Relaxed structures: Pm-3m YMg(110) on R-3m PdCoO2(01-12)

6 cells of YMg(110) on 7 of PdCoO2(01-12), with [1-10] along [6-4-21]; the film is strained by +1.9% and −3.2% in the plane and −0.5% along its normal. The learned potential PET-MAD placed the film on the substrate, for up to three pairs of terminations. DFT then relaxed up to 6 Å on each side of the interface, with the rest of the substrate held and the rest of the film rigid, and the same atoms of each slab alone.

The interface (35 Co, 30 Mg, 70 O, 35 Pd and 30 Y atoms), relaxed in r2SCAN+rVV10:
200
Lattice="-8.4511 6.133 0 -2.817 -12.266 0 0 0 35.84" pbc="T T F"
O -4.225 -9.898 6.511
O -9.859 -3.765 6.511
O -7.042 -3.765 6.511
O -4.225 -3.765 6.511
O -1.408 -3.765 6.511
O -7.042 2.368 6.511
O -4.225 2.368 6.511
Co -5.633 -8.856 7.054
Co -2.816 -8.856 7.054
Pd -9.857 -5.649 7.082
Pd -7.04 -5.649 7.082
Pd -4.223 -5.649 7.082
Pd -1.406 -5.649 7.082
Co -8.45 -2.723 7.054
Co -5.633 -2.723 7.054
Co -2.816 -2.723 7.054
Pd -7.04 0.484 7.082
Pd -4.223 0.484 7.082
Pd -1.406 0.484 7.082
Co -8.45 3.41 7.054
Co -5.633 3.41 7.054
O -7.041 -7.631 7.497
O -4.224 -7.631 7.497
O -9.858 -1.498 7.497
O -7.041 -1.498 7.497
O -4.224 -1.498 7.497
O -1.407 -1.498 7.497
O -7.041 4.635 7.497
O -5.633 -9.221 8.856
O -2.816 -9.221 8.856
O -8.45 -3.088 8.856
O -5.633 -3.088 8.856
O -2.816 -3.088 8.856
O -8.45 3.045 8.856
O -5.633 3.045 8.856
Pd -2.816 -11.15 9.388
Co -7.043 -8.08 9.36
Co -4.226 -8.08 9.36
Pd -8.45 -5.017 9.388
Pd -5.633 -5.017 9.388
Pd -2.816 -5.017 9.388
Co -9.86 -1.947 9.36
Co -7.043 -1.947 9.36
Co -4.226 -1.947 9.36
Co -1.409 -1.947 9.36
Pd -8.45 1.116 9.388
Pd -5.633 1.116 9.388
Pd -2.816 1.116 9.388
Co -7.043 4.186 9.36
O -8.45 -6.943 9.897
O -5.633 -6.943 9.897
O -2.816 -6.943 9.897
O -8.45 -0.81 9.897
O -5.633 -0.81 9.897
O -2.816 -0.81 9.897
O -8.45 5.323 9.897
O -7.041 -8.566 11.193
O -4.224 -8.566 11.193
O -9.858 -2.433 11.193
O -7.041 -2.433 11.193
O -4.224 -2.433 11.193
O -1.407 -2.433 11.193
O -7.041 3.7 11.193
Pd -4.226 -10.493 11.721
Co -8.451 -7.427 11.721
Co -5.634 -7.427 11.721
Co -2.817 -7.427 11.721
Pd -9.86 -4.36 11.721
Pd -7.043 -4.36 11.721
Pd -4.226 -4.36 11.721
Pd -1.409 -4.36 11.721
Co -8.451 -1.294 11.721
Co -5.634 -1.294 11.721
Co -2.817 -1.294 11.721
Pd -7.043 1.773 11.721
Pd -4.226 1.773 11.721
Co -8.451 4.839 11.721
O -9.859 -0.152 12.227
O -7.041 -0.152 12.233
O -9.86 -6.284 12.264
O -7.042 -6.283 12.252
O -4.229 -6.288 12.25
O -4.224 -0.152 12.255
O -1.409 -0.149 12.255
O -5.636 -7.917 13.546
O -2.812 -7.926 13.534
O -8.446 -1.789 13.534
O -5.633 -1.784 13.543
O -8.451 -7.898 13.556
O -2.821 -1.764 13.556
O -8.458 4.375 13.558
Pd -2.807 -9.858 14.047
Pd -5.649 -9.85 14.043
Pd -8.453 -3.722 14.048
Pd -5.623 -3.728 14.038
Pd -2.826 -3.713 14
Co -9.853 -0.644 14.037
Pd -8.45 2.426 14
Pd -5.639 2.426 14.018
Co -7.034 -6.764 14.087
Co -4.218 -6.78 14.067
Co -9.861 -6.748 14.101
Co -7.042 -0.628 14.051
Co -4.239 -0.617 14.085
Co -1.419 -0.6 14.1
O -2.821 -5.63 14.502
O -8.447 0.515 14.519
O -5.647 0.53 14.537
O -2.812 -11.742 14.62
O -8.45 -5.623 14.597
O -5.606 -5.639 14.595
O -2.841 0.526 14.608
O -6.997 -7.285 15.926
O -9.831 -1.165 15.857
O -7.067 -1.114 15.895
O -4.165 -7.309 15.959
O -4.298 -1.115 15.974
O -1.455 -1.068 15.955
O -7.038 5.008 16.005
Pd -1.442 -3.032 16.296
Pd -4.229 -9.299 16.433
Co -2.732 -6.127 16.412
Pd -4.192 -3.137 16.422
Pd -6.979 -3.044 16.389
Co -8.473 -0.033 16.439
Pd -7.119 3.006 16.421
Co -8.368 -6.166 16.529
Co -5.566 -6.162 16.515
Pd -9.807 -3.098 16.526
Co -5.752 0.013 16.511
Pd -4.289 3.012 16.462
Co -2.893 -0.024 16.587
Co -0.031 -0.033 16.601
O -1.421 -4.955 16.809
O -6.933 -4.992 16.927
O -4.133 -5.096 17.091
O -4.226 -11.173 17.218
O -7.171 1.129 17.198
O -9.763 -5.097 17.339
O -4.369 1.073 17.282
Y -3.628 -7.424 18.355
Y -5.016 -1.35 18.385
Mg -6.802 -7.564 18.495
Mg -1.805 -1.499 18.497
Y -7.068 4.881 18.453
Mg -2.64 -10.485 18.608
Mg -8.635 -1.585 18.566
Y -8.985 1.573 18.634
Mg -5.869 1.829 18.55
Y -7.89 -4.556 18.719
Y -2.841 1.655 18.745
Mg -4.291 -4.358 18.868
Mg -2.236 -6.03 21.227
Mg -6.366 -2.937 21.247
Mg -4.507 -9.044 21.348
Mg -8.226 3.232 21.349
Mg -8.82 -6.068 21.43
Y -5.539 -6.043 21.368
Y -9.744 -2.966 21.387
Y -3.061 -2.926 21.385
Y -7.313 0.094 21.389
Mg -4.077 0.097 21.37
Y -0.761 0.122 21.398
Y -5.022 3.173 21.385
Mg -6.644 -7.551 24.027
Y -3.357 -7.551 24.027
Mg -10.869 -4.485 24.027
Y -7.583 -4.485 24.027
Mg -4.296 -4.485 24.027
Mg -8.522 -1.418 24.027
Y -5.235 -1.418 24.027
Mg -1.949 -1.418 24.027
Y -9.461 1.648 24.027
Mg -6.174 1.648 24.027
Y -2.888 1.648 24.027
Y -7.113 4.715 24.027
Mg -4.525 -9.086 26.664
Mg -8.75 -6.019 26.664
Y -5.468 -6.021 26.71
Mg -2.177 -6.019 26.664
Y -9.694 -2.954 26.71
Mg -6.403 -2.953 26.664
Y -3.12 -2.954 26.71
Y -7.346 0.113 26.71
Mg -4.055 0.114 26.664
Y -0.773 0.113 26.71
Mg -8.281 3.18 26.664
Y -4.999 3.179 26.71
Y -3.353 -7.558 29.247
Y -7.578 -4.491 29.247
Y -5.231 -1.425 29.247
Y -9.456 1.642 29.247
Y -2.883 1.642 29.247
Y -7.109 4.708 29.247
Mg -6.635 -7.555 29.336
Mg -10.86 -4.489 29.336
Mg -4.287 -4.489 29.336
Mg -8.513 -1.422 29.336
Mg -1.94 -1.422 29.336
Mg -6.165 1.644 29.336

The strained slab of Pm-3m YMg(110) alone (30 Mg and 30 Y atoms), relaxed in r2SCAN+rVV10:
60
Lattice="-8.4511 6.133 0 -2.817 -12.266 0 0 0 24" pbc="T T F"
Mg -2.43 -10.558 6.678
Mg -6.655 -7.491 6.678
Mg -4.308 -4.425 6.678
Mg -8.533 -1.358 6.678
Mg -1.96 -1.358 6.678
Mg -6.186 1.708 6.678
Y -3.373 -7.493 6.801
Y -7.598 -4.426 6.801
Y -1.025 -4.426 6.801
Y -5.251 -1.36 6.801
Y -2.903 1.706 6.801
Y -7.129 4.773 6.801
Y -5.487 -5.956 9.315
Y -9.713 -2.89 9.315
Y -3.14 -2.89 9.315
Y -7.365 0.177 9.315
Y -0.792 0.177 9.315
Y -5.018 3.244 9.315
Mg -4.546 -9.023 9.391
Mg -8.772 -5.956 9.391
Mg -2.199 -5.956 9.391
Mg -6.424 -2.89 9.391
Mg -4.077 0.177 9.391
Mg -8.302 3.243 9.391
Mg -2.439 -10.553 12.013
Mg -6.665 -7.486 12.013
Y -3.378 -7.486 12.013
Y -7.604 -4.42 12.013
Mg -4.317 -4.42 12.013
Y -1.031 -4.42 12.013
Mg -8.543 -1.353 12.013
Y -5.256 -1.353 12.013
Mg -1.97 -1.353 12.013
Mg -6.196 1.713 12.013
Y -2.909 1.713 12.013
Y -7.135 4.78 12.013
Mg -4.546 -9.021 14.65
Mg -8.772 -5.954 14.65
Mg -2.199 -5.954 14.65
Mg -6.424 -2.888 14.65
Mg -4.077 0.179 14.65
Mg -8.302 3.245 14.65
Y -5.489 -5.955 14.695
Y -9.715 -2.889 14.695
Y -3.142 -2.889 14.695
Y -7.367 0.178 14.695
Y -0.794 0.178 14.695
Y -5.02 3.244 14.695
Y -3.374 -7.493 17.233
Y -7.6 -4.426 17.233
Y -1.027 -4.426 17.233
Y -5.252 -1.36 17.233
Y -2.905 1.707 17.233
Y -7.13 4.773 17.233
Mg -2.43 -10.557 17.322
Mg -6.656 -7.49 17.322
Mg -4.308 -4.424 17.322
Mg -8.534 -1.357 17.322
Mg -1.961 -1.357 17.322
Mg -6.186 1.709 17.322
